Relaxed structures: Fm-3m CdO(100) on Pca21 ZrO2(100)

5 cells of CdO(100) on 2 of ZrO2(100), with [01-3] along [011]; the film is strained by −3.3% and −3.7% in the plane and +4.2% along its normal. The learned potential PET-MAD placed the film on the substrate, for up to three pairs of terminations. DFT then relaxed up to 6 Å on each side of the interface, with the rest of the substrate held and the rest of the film rigid, and the same atoms of each slab alone.

The strained slab of Fm-3m CdO(100) alone (50 Cd and 50 O atoms), relaxed in r2SCAN+rVV10:
100
Lattice="5.0641 5.0854 0 -5.0641 5.0854 0 0 0 35.84" pbc="T T F"
O -0.043 2.097 6.95
Cd -2.069 3.114 6.96
O 2.996 3.114 6.95
O -4.094 4.131 6.95
Cd 0.97 4.131 6.96
O -1.056 5.148 6.95
Cd 4.008 5.148 6.96
Cd -3.081 6.165 6.96
O 1.983 6.166 6.95
Cd -0.043 7.182 6.96
Cd -0.043 2.097 9.37
O -2.069 3.114 9.366
Cd 2.995 3.114 9.37
Cd -4.094 4.131 9.37
O 0.969 4.131 9.366
Cd -1.056 5.149 9.37
O 4.008 5.149 9.366
O -3.082 6.166 9.366
Cd 1.983 6.166 9.37
O -0.043 7.183 9.366
O -0.043 2.098 11.791
Cd -2.069 3.115 11.791
O 2.995 3.115 11.791
O -4.094 4.132 11.791
Cd 0.97 4.132 11.791
O -1.056 5.149 11.791
Cd 4.008 5.149 11.791
Cd -3.082 6.166 11.791
O 1.983 6.166 11.791
Cd -0.043 7.183 11.791
Cd -0.043 2.098 14.242
O -2.069 3.115 14.242
Cd 2.995 3.115 14.242
Cd -4.094 4.132 14.242
O 0.97 4.132 14.242
Cd -1.056 5.149 14.242
O 4.008 5.149 14.242
O -3.082 6.166 14.242
Cd 1.983 6.166 14.242
O -0.043 7.183 14.242
O -0.043 2.098 16.693
Cd -2.069 3.115 16.693
O 2.995 3.115 16.693
O -4.094 4.132 16.693
Cd 0.97 4.132 16.693
O -1.056 5.149 16.693
Cd 4.008 5.149 16.693
Cd -3.082 6.166 16.693
O 1.983 6.166 16.693
Cd -0.043 7.183 16.693
Cd -0.043 2.098 19.144
O -2.069 3.115 19.144
Cd 2.995 3.115 19.144
Cd -4.094 4.132 19.144
O 0.97 4.132 19.144
Cd -1.056 5.149 19.144
O 4.008 5.149 19.144
O -3.082 6.166 19.144
Cd 1.983 6.166 19.144
O -0.043 7.183 19.144
O -0.043 2.098 21.595
Cd -2.069 3.115 21.595
O 2.995 3.115 21.595
O -4.094 4.132 21.595
Cd 0.97 4.132 21.595
O -1.056 5.149 21.595
Cd 4.008 5.149 21.595
Cd -3.082 6.166 21.595
O 1.983 6.166 21.595
Cd -0.043 7.183 21.595
Cd -0.043 2.098 24.046
O -2.069 3.115 24.046
Cd 2.995 3.115 24.046
Cd -4.094 4.132 24.046
O 0.97 4.132 24.046
Cd -1.056 5.149 24.046
O 4.008 5.149 24.046
O -3.082 6.166 24.046
Cd 1.983 6.166 24.046
O -0.043 7.183 24.046
O -0.043 2.098 26.458
Cd -2.069 3.115 26.474
O 2.995 3.115 26.458
O -4.095 4.132 26.458
Cd 0.97 4.132 26.474
O -1.056 5.149 26.458
Cd 4.008 5.149 26.474
Cd -3.082 6.166 26.474
O 1.983 6.166 26.458
Cd -0.043 7.183 26.474
Cd -0.043 2.096 28.886
O -2.067 3.113 28.879
Cd 2.995 3.113 28.886
Cd -4.095 4.13 28.886
O 0.971 4.13 28.879
Cd -1.056 5.147 28.886
O 4.01 5.147 28.879
O -3.08 6.164 28.879
Cd 1.982 6.165 28.886
O -0.042 7.181 28.879
